Relaxed structures from a DFT study of the aqueous cleavage of the Ge-H bond of GeH(SiH3)F-H (a cluster model of SiGe) by HF2⁻; 3 further explicit waters

They can include metastable forms and fragments. Learned potentials proposed many of the starting structures.

The reactants' complex (3 F, 1 Ge, 12 H, 3 O and 1 Si atoms, charge -1, singlet), relaxed in B3LYP-D4 in a continuum of water:
20
pbc="F F F"
F 1.163 -2.941 -1.172
Ge 0.097 -1.445 -0.888
Si -2.055 -2.412 -0.544
H 0.841 -0.86 0.317
F -1.356 0.505 -0.523
F -0.353 2.374 -1.413
O -1.005 0.929 2.154
O 1.759 1.488 2.149
O 2.188 1.964 -0.54
H 0.372 -0.711 -2.208
H -2.992 -1.943 -1.596
H -2.574 -2.023 0.79
H -1.97 -3.895 -0.61
H -0.836 1.514 -1.013
H -0.041 1.116 2.189
H -1.177 0.753 1.205
H 1.95 1.634 1.189
H 2.24 0.678 2.375
H 2.458 1.132 -0.959
H 1.29 2.14 -0.902

The products' complex (3 F, 1 Ge, 12 H, 3 O and 1 Si atoms, charge -1, singlet), relaxed in B3LYP-D4 in a continuum of water:
20
pbc="F F F"
F 1.524 -0.161 1.802
Ge 0.069 -1.072 0.879
Si -1.177 0.973 0.844
H -2.161 -1.229 3.326
F 1.3 -1.396 -0.433
F -1.192 -1.967 -0.294
O -1.355 -0.438 -2.58
O 1.343 0.635 -2.221
O 2.604 1.781 0.179
H 0.086 -2.239 1.869
H -0.596 1.877 -0.176
H -2.601 0.71 0.526
H -1.073 1.609 2.18
H -2.821 -1.001 3.022
H -0.479 -0.006 -2.561
H -1.338 -1.044 -1.809
H 1.451 -0.177 -1.682
H 1.934 0.517 -2.98
H 2.219 1.534 -0.684
H 2.265 1.094 0.792

An intermediate (3 F, 1 Ge, 12 H, 3 O and 1 Si atoms, charge -1, singlet), relaxed in B3LYP-D4 in a continuum of water:
20
pbc="F F F"
F 2.945 2.927 0.818
Ge 1.831 1.419 1.011
Si 0.523 1.692 -0.971
H 1.243 1.816 2.371
F -2.949 -1.045 -0.922
F -1.414 -2.507 -1.77
O 0.922 -2.416 -0.517
O 0.496 -0.526 1.421
O -2.173 0.087 1.347
H 2.95 0.37 1.044
H 1.126 2.74 -1.834
H 0.459 0.418 -1.729
H -0.855 2.107 -0.606
H -2.182 -1.776 -1.349
H 0.071 -2.457 -1.022
H 1.564 -2.045 -1.14
H 0.638 -1.218 0.726
H -0.474 -0.328 1.41
H -2.49 -0.304 0.494
H -2.231 1.045 1.216

An intermediate (3 F, 1 Ge, 12 H, 3 O and 1 Si atoms, charge -1, singlet), relaxed in B3LYP-D4 in a continuum of water:
20
pbc="F F F"
F 1.741 -1.089 1.879
Ge 1.21 0.631 1.241
Si -1.13 0.469 1.666
H 2.103 1.421 2.205
F -0.278 2.686 -1.632
F 0.61 2.67 0.494
O -1.14 -1.849 -1.352
O 0.116 0.206 -2.681
O 0.516 -3.122 0.501
H 1.77 0.434 -0.172
H -1.509 1.491 2.676
H -1.49 -0.874 2.187
H -1.891 0.723 0.418
H 0.127 2.691 -0.653
H -1.971 -1.51 -0.988
H -0.719 -1.073 -1.799
H -0.035 1.102 -2.304
H 1.066 0.052 -2.562
H -0.066 -2.641 -0.131
H 0.968 -2.416 1.008
